Relaxed structures: CdTe/Zn0.375Mg0.625Te on Zn0.375Mg0.625Te(001)

Each layer is strained to the substrate's lattice, and an alloy is one quasirandom cell.

Bulk CdTe, strained in its (001) plane (CdTe), relaxed in r2SCAN+rVV10:
{"group": "I-4m2", "cell": {"a": 4.465, "c": 6.81}, "sites": [["Cd", "2d", 0, 0.5, 0.75], ["Te", "2b", 0, 0, 0.5]]}

A superlattice of the two layers (24 Cd, 15 Mg, 48 Te and 9 Zn atoms), relaxed in r2SCAN:
96
Lattice="8.9308 0 0 0 8.9308 0 0 0 39.3856" pbc="T T T"
Cd 4.465 4.419 0.842
Cd 0.001 0.045 0.883
Cd 4.466 0.043 0.877
Cd -0.001 4.414 0.875
Te 2.235 0.019 2.584
Te 6.696 0.019 2.584
Te 2.241 4.444 2.568
Te 6.688 4.444 2.568
Cd 2.234 2.237 4.302
Cd 6.694 2.237 4.302
Cd 2.234 6.693 4.263
Cd 6.696 6.693 4.263
Te 4.464 2.235 6.006
Te 8.93 2.236 6.001
Te 0 6.698 5.975
Te 4.465 6.699 5.978
Cd 4.464 4.475 7.699
Cd 8.93 4.475 7.697
Cd -0.001 8.925 7.696
Cd 4.465 8.925 7.698
Te 2.232 0.002 9.406
Te 6.697 0.002 9.406
Te 2.232 4.469 9.404
Te 6.697 4.469 9.404
Cd 2.235 2.237 11.114
Cd 6.694 2.237 11.115
Cd 2.235 6.7 11.111
Cd 6.694 6.7 11.111
Te -0.001 2.239 12.82
Te 4.465 2.245 12.832
Te -0.001 6.698 12.81
Te 4.465 6.693 12.822
Cd -0.001 4.474 14.526
Cd 0 8.928 14.516
Cd 4.466 8.928 14.522
Cd 4.465 4.474 14.553
Te 2.23 8.914 16.222
Te 6.702 8.914 16.222
Te 2.217 4.485 16.252
Te 6.712 4.485 16.252
Cd 2.207 2.22 17.913
Cd 6.724 2.22 17.913
Cd 2.206 6.714 17.977
Cd 6.724 6.714 17.977
Te 4.466 2.238 19.58
Te 0 2.169 19.656
Te 4.465 6.691 19.665
Te 0 6.78 19.74
Mg 4.465 0.038 21.231
Zn 0.001 0.052 21.243
Mg 0.005 4.436 21.258
Mg 4.471 4.425 21.255
Te 2.152 0.07 22.794
Te 6.779 0.071 22.793
Te 2.236 4.373 22.897
Te 6.704 4.374 22.898
Zn 2.205 2.183 24.407
Zn 6.734 2.183 24.406
Mg 2.204 6.716 24.384
Mg 6.729 6.718 24.385
Te 4.469 2.146 25.847
Te 0.003 2.217 25.934
Te 0.001 6.687 26.043
Te 4.467 6.772 25.96
Zn 4.466 0.027 27.442
Zn 0.001 0.013 27.453
Zn 0.001 4.427 27.456
Mg 4.465 4.436 27.459
Te 2.235 0.008 28.916
Te 6.699 0.008 28.916
Te 2.151 4.461 29.006
Te 6.781 4.461 29.005
Mg 2.197 2.203 30.6
Mg 6.735 2.203 30.599
Mg 2.196 6.733 30.614
Mg 6.736 6.733 30.614
Te 4.466 2.234 32.172
Te 4.466 6.699 32.218
Te 0 2.158 32.282
Te 0.001 6.796 32.332
Mg 4.464 0.03 33.831
Mg 4.47 4.439 33.835
Zn 0 0.045 33.877
Mg 0.003 4.449 33.854
Te 2.169 0.067 35.416
Te 6.761 0.066 35.415
Te 2.241 4.391 35.479
Te 6.697 4.391 35.48
Zn 2.224 2.208 36.992
Zn 6.708 2.205 36.992
Mg 2.217 6.708 37.005
Mg 6.713 6.709 37.005
Te 0 2.225 38.476
Te 4.466 2.212 38.454
Te 0 6.699 38.629
Te 4.465 6.71 38.598
